Relaxed structures from a DFT study of a free-standing 0.6 nm thick (001) film of PtSi (Pnma); 8 atomic layers, both faces Si-terminated and cut 0.66 Å above the next Pt layer

They can include metastable forms, forms that only their symmetry keeps from distorting, and reference structures, such as a clean host or a free molecule. Many lattices were held, and may come from another functional.

A film (4 Pt and 4 Si atoms), relaxed in PBEsol:
8
Lattice="3.6133 0 0 0 5.6158 0 0 0 20" pbc="T T F"
Si 0.903 4.465 7.591
Pt 2.71 2.894 8.499
Pt 2.71 5.596 8.767
Si 0.903 1.581 9.33
Si 2.71 4.035 10.67
Pt 0.903 0.02 11.233
Pt 0.903 2.722 11.501
Si 2.71 1.151 12.409

A film (4 Pt and 4 Si atoms), relaxed in r2SCAN:
8
Lattice="3.6133 0 0 0 5.6158 0 0 0 20" pbc="T T F"
Si 0.903 4.496 7.549
Pt 2.71 2.872 8.481
Pt 2.71 5.579 8.75
Si 0.903 1.589 9.349
Si 2.71 4.026 10.651
Pt 0.903 0.037 11.25
Pt 0.903 2.743 11.519
Si 2.71 1.12 12.451
